Relaxed structures: amorphous Zr93Si7 oxynitride with 29% N

A learned potential made each cell by melting and quenching, and DFT then relaxed it at 0 K.

A cell of the glass, with its volume free (N18O45Si3Zr33), relaxed in r2SCAN+rVV10:
99
Lattice="10.8487 0 0 0 10.8487 0 0 0 10.8487" pbc="T T T"
O 10.131 9.135 0.011
O 10.299 1.492 0.288
Zr 3.372 1.33 0.647
O 4.73 5.385 0.795
N 6.963 3.751 0.874
Zr 7.964 1.503 1.122
N 7.53 10.155 1.067
O 5.521 8.448 1.343
O 1.538 0.423 1.367
O 1.734 4.918 1.356
N 2.892 7.866 1.543
O 9.462 3.176 1.709
Zr 8.568 5.13 1.692
O 9.762 6.988 1.683
Zr 0.997 6.91 1.919
Zr 9.257 9.139 1.853
N 4.107 10.778 1.992
N 3.787 2.866 2.076
O 6.374 1.384 2.402
Zr 0.052 1.693 2.36
Zr 6.014 10.09 2.526
Zr 5.69 3.984 2.619
Zr 4.683 7.069 2.601
O 0.567 8.866 2.591
N 9.552 0.245 2.684
N 6.74 5.881 2.66
Zr 2.423 9.719 2.801
Zr 2.421 4.151 3.263
Zr 4.268 1.518 3.734
N 0.715 3.088 3.708
O 4.264 5.26 3.677
O 9.172 5.32 3.696
O 1.555 6.075 3.723
O 8.709 8.706 3.755
N 5.944 8.244 3.948
O 2.298 0.526 4.043
Zr 7.654 7.007 4.116
N 3.351 8.368 4.274
N 5.849 3.041 4.462
O 4.96 10.584 4.553
O 9.147 2.159 4.669
N 3.187 2.931 4.835
Zr 9.287 10.671 4.784
Si 4.79 9.001 4.945
Zr 10.101 3.962 4.959
O 7.373 0.293 5.128
Zr 1.914 7.301 5.45
O 0.353 8.529 5.729
O 0.084 0.317 5.846
Zr 1.738 1.674 5.758
Zr 7.356 2.352 5.76
Zr 4.569 4.194 5.869
O 7.951 6.605 6.031
O 0.256 5.881 6.237
O 8.494 4.015 6.31
O 3.009 5.751 6.322
O 8.761 9.25 6.335
O 0.539 3.221 6.487
O 5.225 8.884 6.548
O 5.579 5.94 6.685
Zr 9.717 7.401 6.793
Zr 7.027 10.121 7.022
N 2.434 0.355 7.152
N 6.106 3.365 7.215
N 2.638 8.333 7.242
Zr 0.895 9.822 7.34
O 5.409 0.544 7.445
O 8.17 1.089 7.376
Zr 1.633 4.599 7.422
N 3.268 3.332 7.487
Zr 7.308 5.176 7.533
Zr 4.236 7.102 7.751
Zr 3.847 10.148 8.203
Zr 4.773 2.308 8.355
O 8.962 6.241 8.359
O 10.601 8.24 8.388
O 10.307 0.294 8.706
Si 9.007 1.354 8.744
O 9.659 2.853 8.819
O 7.448 9.463 8.788
O 1.097 4.596 9.334
O 3.221 6.074 9.26
N 4.694 8.422 9.331
O 6.414 5.341 9.412
N 2.067 9.806 9.585
O 4.265 0.768 9.768
O 7.916 1.31 9.965
Zr 9.825 7.127 10.039
O 4.689 3.439 10.138
Zr 2.798 7.992 10.327
Zr 10.638 3.429 10.419
Zr 0.448 10.632 10.447
Zr 6.61 8.759 10.454
Zr 2.855 4.512 10.586
O 1.872 2.639 10.699
Si 5.854 4.542 10.688
O 0.974 7.032 10.669
O 9.649 5.134 10.763
O 7.94 7.398 10.846

A cell of the glass, with its volume free (N18O45Si2Zr34), relaxed in r2SCAN+rVV10:
99
Lattice="10.9304 0 0 0 10.9304 0 0 0 10.9304" pbc="T T T"
Zr 6.903 0.399 0.009
Zr 1.16 7.904 0.209
N 2.834 0.947 0.383
Zr 6.369 5.452 0.66
O 8.339 6.102 0.656
Zr 9.179 2.797 0.924
N 2.551 4.333 0.97
O 0.846 9.876 1.022
Zr 3.874 2.788 1.134
O 2.958 8.439 1.145
Zr 4.956 8.469 1.061
Zr 0.707 4.988 1.317
O 7.511 9.629 1.327
O 5.585 1.374 1.487
N 10.903 1.568 1.553
Zr 8.491 7.785 1.667
O 6.458 7.262 1.879
Zr 9.687 10.806 1.901
N 8.058 1.159 2.026
O 7.701 4.084 2.014
N 0.653 6.93 1.978
Zr 2.664 10.287 2.142
O 10.336 3.851 2.57
O 9.814 8.958 2.724
N 4.631 9.758 2.76
Zr 6.54 2.625 2.918
N 4.654 3.582 2.988
Zr 6.47 10.49 3.07
O 2.454 1.139 3.261
O 8.621 6.678 3.379
Zr 0.567 2.042 3.626
Zr 8.857 4.69 3.783
Zr 0.401 7.95 3.808
O 1.758 9.427 3.778
O 10.187 0.5 3.99
O 2.01 3.907 4.074
O 6.076 1.127 4.211
Si 3.701 3.739 4.339
O 7.527 9.446 4.441
N 7.673 3.265 4.773
O 10.578 3.757 4.94
O 6.116 6.332 4.882
Zr 7.671 7.475 5.148
N 0.703 6.281 5.15
Zr 3.165 0.422 5.252
Si 1.039 4.653 5.262
O 3.879 2.437 5.362
O 1.409 1.462 5.505
O 3.884 4.876 5.516
N 9.793 8.413 5.504
Zr 9.321 10.441 5.621
O 8.752 5.7 5.747
Zr 6.39 1.944 6.105
O 4.997 0.241 6.349
O 7.618 0.26 6.547
Zr 4.843 6.484 6.463
O 3.351 7.686 6.455
Zr 9.115 3.676 6.576
O 2.145 10.223 6.552
O 10.013 1.789 6.665
O 1.501 4.105 6.727
Zr 10.39 6.869 6.795
O 6.371 8.052 6.802
Zr 0.909 0.839 7.42
O 5.348 3.081 7.436
Zr 3.408 3.568 7.358
N 7.752 2.702 7.64
Zr 6.123 9.886 7.563
N 10.138 10.423 7.611
Zr 2.427 8.647 7.95
O 2.92 1.572 7.952
N 10.059 4.968 8.004
O 4.296 5.422 8.15
O 0.482 7.965 8.154
O 8.78 7.412 8.265
O 4.301 9.592 8.403
Zr 8.921 1.172 8.491
N 0.065 1.91 9.142
Zr 9.418 9.186 9.099
N 7.585 10.266 9.061
Zr 6.4 3.209 9.25
O 2.539 3.877 9.162
Zr 0.492 3.951 9.166
O 1.725 10.395 9.189
Zr 3.758 0.318 9.526
O 5.499 1.32 9.484
O 7.199 5.128 9.636
O 2.737 7.564 9.649
Zr 9.077 5.929 9.69
Zr 3.327 5.518 10.162
N 7.939 2.138 10.265
O 1.146 5.888 10.36
O 9.705 10.745 10.622
Zr 0.829 0.699 10.717
O 9.892 7.892 10.722
N 10.157 4.293 10.761
O 5.164 10.035 10.806
N 5.109 3.928 10.85
O 4.903 6.656 10.911

A cell of the glass, with its volume free (N18O43Si2Zr33), relaxed in r2SCAN+rVV10:
96
Lattice="10.6337 0 0 0 10.6337 0 0 0 10.6337" pbc="T T T"
O 8.721 0.824 0.128
N 6.242 2.076 0.153
Zr 3.104 5.788 0.317
O 0.644 1.416 0.429
O 7.008 6.244 0.402
O 0.545 4.217 0.505
Zr 6.763 4.202 0.641
Zr 3.524 8.935 0.747
N 5.217 10.168 0.749
O 1.601 7.11 0.764
N 8.605 3.432 0.866
O 9.658 6.411 1.077
Zr 1.986 2.898 1.323
O 0.006 9.295 1.419
Zr 4.84 1.397 1.474
O 4.308 7.052 1.629
Zr 8.157 7.809 1.684
Zr 8.185 1.332 2.149
N 3.093 4.56 2.064
Zr 9.834 4.493 2.203
O 2.87 1.401 2.334
O 5.801 3.997 2.52
N 2.549 9.155 2.537
Zr 1.231 0.097 2.741
Zr 0.792 7.726 2.692
O 7.721 9.854 2.737
O 6.664 7.292 2.817
N 6.307 1.481 3.092
Si 5.111 7.143 3.053
N 9.88 0.715 3.209
O 0.748 3.361 3.153
Si 4.334 4.386 3.192
O 8.816 2.917 3.417
O 8.299 5.305 3.377
N 9.364 7.852 3.386
O 0.234 5.825 3.46
O 4.764 8.486 3.865
O 4.856 5.793 3.975
Zr 5.949 10.309 4.011
O 2.354 6.902 4.106
Zr 9.204 9.682 4.345
Zr 7.35 3.851 4.448
N 0.756 9.249 4.385
Zr 1.725 4.939 4.536
O 1.571 1.071 4.593
N 3.744 3.563 4.567
Zr 10.367 2.097 4.77
Zr 2.843 8.791 4.793
Zr 9.323 6.496 4.955
N 4.196 0.117 5.131
Zr 3.07 1.785 5.682
O 7.765 5.439 5.8
N 6.915 10.338 5.798
O 8.759 2.992 5.912
O 1.3 3.184 5.859
N 9.778 0.47 6
O 0.112 5.394 5.989
N 9.204 8.257 6.209
O 6.335 3.426 6.281
Zr 4.574 4.491 6.339
O 2.662 5.537 6.4
O 4.235 8.375 6.547
O 1.819 8.326 6.741
Zr 8.082 1.128 6.921
Zr 0.189 9.436 6.941
Zr 5.062 10.116 6.99
O 3.198 0.478 7.542
N 3.672 3.155 7.49
Zr 1.204 4.372 7.606
Zr 8.12 4.422 7.603
O 4.911 6.055 7.629
Zr 3.091 7.084 7.768
Zr 8.238 8.321 8.046
O 5.921 0.978 8.313
O 7.725 6.416 8.296
O 8.423 10.377 8.411
O 8.567 2.52 8.453
O 0.4 0.119 8.559
O 6.218 8.769 8.628
O 0.955 2.706 8.719
O 9.947 4.799 8.682
N 10.211 8.164 8.938
O 6.66 4.272 9.021
Zr 4.976 2.831 9.148
N 1.93 5.765 9.052
Zr 2.162 1.049 9.183
Zr 5.926 6.535 9.333
O 3.984 7.452 9.725
Zr 0.095 6.411 9.94
Zr 6.823 0.016 9.975
Zr 9.885 2.684 10.001
O 2.255 9.949 10.245
Zr 10.123 9.913 10.232
O 4.788 4.827 10.287
N 3.414 2.314 10.444
O 8.128 8.965 10.581

A cell of the glass, with its volume free (N18O45Si3Zr33), relaxed in r2SCAN+rVV10:
99
Lattice="10.9288 0 0 0 10.9288 0 0 0 10.9288" pbc="T T T"
N 5.996 2.325 0.19
Zr 1.265 3.144 0.39
O 7.996 5.819 0.772
N 1.978 4.984 0.885
N 7.458 0.344 0.968
N 10.1 9.858 0.956
O 4.966 4.475 1.332
Zr 3.74 6.04 1.32
O 0.303 6.978 1.251
O 7.108 8.598 1.306
N 2.448 9.489 1.314
O 1.597 1.524 1.444
Zr 9.129 4.111 1.549
N 4.49 0.572 1.882
Zr 5.096 9.276 1.919
Zr 0.644 8.891 2.007
Zr 6.351 1.516 2.217
O 0.08 3.766 2.152
Zr 8.451 10.032 2.225
N 5.124 7.254 2.408
O 7.425 3.381 2.533
Zr 2.53 0.328 2.649
Zr 7.368 6.892 2.568
Zr 0.788 5.665 2.75
O 9.258 5.564 3.072
O 2.738 6.175 3.14
O 6.405 10.338 3.303
O 9.458 0.284 3.481
O 8.645 8.231 3.466
O 1.101 10.131 3.616
O 0.564 7.661 3.713
O 3.693 9.383 3.651
Zr 6.381 4.058 4.22
O 9.782 2.746 4.28
O 3.204 1.163 4.414
N 6.539 6.198 4.352
Zr 4.454 6.776 4.351
N 5.769 1.964 4.515
O 4.372 4.536 4.637
Zr 4.934 10.683 4.731
Si 9.752 1.212 4.765
Zr 9.847 7.555 5.022
O 0.211 5.61 5.081
Zr 1.916 8.933 5.129
O 5.408 8.464 5.296
Zr 3.786 2.76 5.491
Zr 9.49 4.303 5.514
O 2.662 7.087 5.7
O 0.118 0.808 5.756
N 8.549 0.784 5.905
N 7.438 3.824 5.909
O 8.726 6.267 6.067
O 3.193 10.083 6.119
O 0.14 8.827 6.153
O 8.511 8.809 6.193
Zr 6.892 7.568 6.256
Zr 6.954 1.8 6.482
O 5.619 0.184 6.579
N 2.202 3.639 6.573
Zr 1.513 5.537 6.75
Zr 9.561 10.36 7.014
N 10.374 3.403 7.075
O 5.08 3.119 7.162
O 5.77 6.122 7.199
Zr 0.925 1.865 7.396
O 3.06 1.512 7.475
Zr 4.112 10.53 7.849
Zr 6.683 4.394 7.96
O 6.195 8.577 8.053
O 3.054 5.577 8.173
O 0.091 0.055 8.396
N 7.794 2.711 8.392
Zr 3.497 3.561 8.445
O 3.612 8.602 8.373
O 0.353 5.675 8.457
Zr 4.611 6.843 8.817
Zr 9.794 3.852 9.03
N 8.423 10.454 8.997
O 8.223 5.409 9.084
O 5.763 0.301 9.26
O 0.804 2.807 9.295
N 5.194 4.597 9.453
O 2.995 10.913 9.552
O 0.82 8.321 9.837
Zr 6.806 9.259 9.808
Zr 10.114 9.596 9.937
Zr 7.639 1.43 10.047
O 8.711 7.913 9.982
O 6.325 7.065 10.093
Si 7.864 6.529 10.229
Zr 1.046 6.248 10.339
Zr 2.719 8.989 10.28
N 3.442 2.831 10.459
N 3.233 6.989 10.497
Zr 4.383 0.895 10.77
O 9.124 2.696 10.807
O 10.479 4.788 10.776
O 4.904 9.464 10.83
Si 4.968 3.644 10.857

A cell of the glass, with its volume free (N18O43Si2Zr33), relaxed in r2SCAN+rVV10:
96
Lattice="10.6065 0 0 0 10.6065 0 0 0 10.6065" pbc="T T T"
O 1.271 8.55 0.116
O 9.268 9.176 0.067
N 7.294 4.492 0.168
N 1.64 0.72 0.267
O 6.893 1.752 0.313
O 3.875 9.909 0.313
N 9.478 1.062 0.37
N 9.897 3.727 0.699
Zr 7.775 10.493 0.673
N 4.433 4.982 0.947
Zr 10.092 7.625 1.041
Zr 6.032 6.355 1.123
O 6.197 8.598 1.116
N 8.175 6.805 1.237
Zr 5.721 3.122 1.3
Zr 0.395 1.959 1.385
Zr 2.167 9.757 1.567
Zr 8.701 4.904 1.999
Zr 2.627 5.32 2.087
O 1.536 3.537 2.413
O 10.491 6.112 2.456
O 6.585 4.932 2.61
O 0.326 8.79 2.68
O 1.185 0.55 2.845
O 4.906 1.657 2.776
O 7.387 2.62 2.814
N 7.893 10.341 2.757
O 2.417 7.187 2.968
O 5.151 7.152 2.964
O 3.465 9.863 3.069
Zr 6.951 8.455 3.231
O 9.879 1.964 3.351
O 3.773 4.603 3.639
Zr 9.912 10.352 3.683
Zr 6.429 0.892 3.897
Si 8.548 2.807 3.929
N 9.152 4.337 4.157
Zr 5.476 5.407 4.235
Zr 0.295 7.189 4.176
O 8.95 8.46 4.243
Zr 3.451 1.012 4.312
Zr 0.683 3.423 4.293
Zr 3.727 8.285 4.304
N 5.79 9.489 4.52
O 1.123 5.303 4.847
O 6.956 6.892 4.779
O 7.999 1.806 5.115
O 2.036 2.14 5.182
N 5.185 1.446 5.495
O 1.804 7.845 5.455
O 4.265 6.605 5.619
N 3.33 9.994 5.661
N 10.389 10.552 5.661
O 9.772 6.843 5.895
O 5.907 4.531 5.972
N 10.376 3.027 6.231
Zr 7.985 7.883 6.16
Zr 2.48 5.693 6.436
Zr 1.434 9.739 6.618
Zr 9.618 4.988 6.691
O 7.546 10.068 6.718
Zr 5.102 10.209 6.73
Zr 9.196 1.402 6.828
O 3.125 3.886 6.852
Zr 5.719 2.833 7.113
O 7.673 6.02 7.308
O 5.875 8.189 7.256
Zr 1.546 2.546 7.358
Zr 5.452 6.191 7.408
N 0.818 5.469 7.74
O 7.564 2.354 7.846
O 4.625 1.427 8.016
N 1.705 0.625 8.066
O 0.745 8.699 8.199
N 3.447 6.443 8.288
O 8.426 8.154 8.275
Si 7.913 9.69 8.3
O 9.198 0.09 8.433
O 3.959 9.649 8.434
O 5.365 4.366 8.489
O 10.337 2.4 8.732
O 9.068 4.52 8.684
Zr 1.623 7.064 9.132
O 2.118 3.164 9.291
N 6.716 10.07 9.383
Zr 8.125 6.161 9.459
Zr 3.395 0.853 9.582
O 6.062 6.816 9.619
Zr 0.249 10.375 9.638
Zr 0.396 4.365 9.676
Zr 3.662 4.491 9.682
Zr 5.261 8.792 9.749
Zr 8.413 2.777 9.931
O 10.15 6.501 9.919
O 4.299 2.523 10.552
N 1.95 5.544 10.602

A cell of the glass, with its volume free (N18O45Si3Zr33), relaxed in r2SCAN+rVV10:
99
Lattice="10.7773 0 0 0 10.7773 0 0 0 10.7773" pbc="T T T"
O 2.702 2.772 0.243
N 6.439 5.029 0.228
O 9.048 8.57 0.384
Zr 10.609 9.906 0.422
O 8.323 2.309 0.567
Zr 3.291 8.54 0.574
O 1.412 0.502 0.715
N 1.121 8.287 0.701
Zr 0.982 3.99 0.875
Zr 8.477 4.417 1.23
N 10.156 5.749 1.166
O 2.078 5.537 1.595
N 3.8 10.218 1.559
Zr 5.626 6.487 1.669
O 4.456 4.539 1.849
N 6.592 8.405 1.942
O 6.834 0.417 2.038
O 10.199 3.211 2.022
O 3.798 7.366 2.053
O 9.809 10.707 2.134
Zr 0.69 6.952 2.224
Zr 2.641 1.134 2.295
Zr 8.369 1.494 2.415
O 7.677 5.943 2.493
O 2.038 3.211 2.702
Zr 5.404 10.109 2.784
O 7.553 3.328 2.929
Zr 3.23 4.967 3.353
O 4.361 1.111 3.511
Zr 7.96 7.95 3.522
N 10.008 7.744 3.61
O 1.556 8.971 3.747
O 1.204 0.975 3.777
Zr 0.26 3.193 3.93
O 0.78 5.304 3.881
N 5.349 5.885 3.892
Zr 10.467 10.005 3.977
Zr 7.128 4.895 4.214
O 9.511 1.633 4.297
O 2.884 6.763 4.436
O 8.431 9.738 4.46
O 5.903 8.986 4.584
O 3.916 3.622 4.937
O 9.374 4.183 4.897
Si 2.105 8.095 4.967
O 6.811 1.072 5.136
Zr 10.148 6.156 5.207
N 7.934 6.601 5.183
Zr 4.861 7.258 5.348
Zr 4.851 1.741 5.441
O 1.396 3.216 5.576
Zr 8.463 2.209 5.937
O 6.866 3.634 5.934
O 3.319 8.714 5.857
O 10.757 10.513 5.878
N 3.214 0.721 6.008
O 0.894 7.679 5.993
Zr 1.38 1.268 6.229
Zr 7.094 9.943 6.16
O 4.179 5.914 6.724
Zr 3.175 4.06 6.842
O 5.452 0.002 7.122
O 8.484 0.499 7.056
O 1.602 5.336 7.146
O 5.911 7.904 7.108
O 8.512 8.809 7.166
N 9.832 6.047 7.321
Zr 7.94 6.882 7.302
O 9.82 2.736 7.4
N 4.819 2.84 7.482
Si 6.291 3.654 7.511
Zr 3.387 10.091 7.554
Zr 10.111 10.078 7.819
O 1.897 2.74 7.95
Zr 1.326 7.155 8.021
N 1.45 10.712 7.955
N 6.536 5.212 8.12
Zr 0.144 4.29 8.198
O 7.27 2.536 8.267
O 3.073 8.069 8.57
Zr 4.844 6.715 8.652
O 10.682 8.37 8.874
Zr 5.632 1.105 8.999
O 3.723 0.438 9.25
O 3.811 5.074 9.226
Zr 9.079 2.223 9.496
O 0.812 5.853 9.526
N 7.746 7.068 9.489
N 10.133 0.415 9.583
Zr 1.598 1.402 9.589
Si 7.353 5.373 9.627
O 6.865 10.469 9.673
N 8.874 4.616 9.797
N 0.211 3.016 9.945
Zr 9.819 6.81 10.169
N 5.11 7.716 10.471
O 5.502 2.265 10.554
Zr 4.479 3.878 10.748
Zr 7.019 8.743 10.655
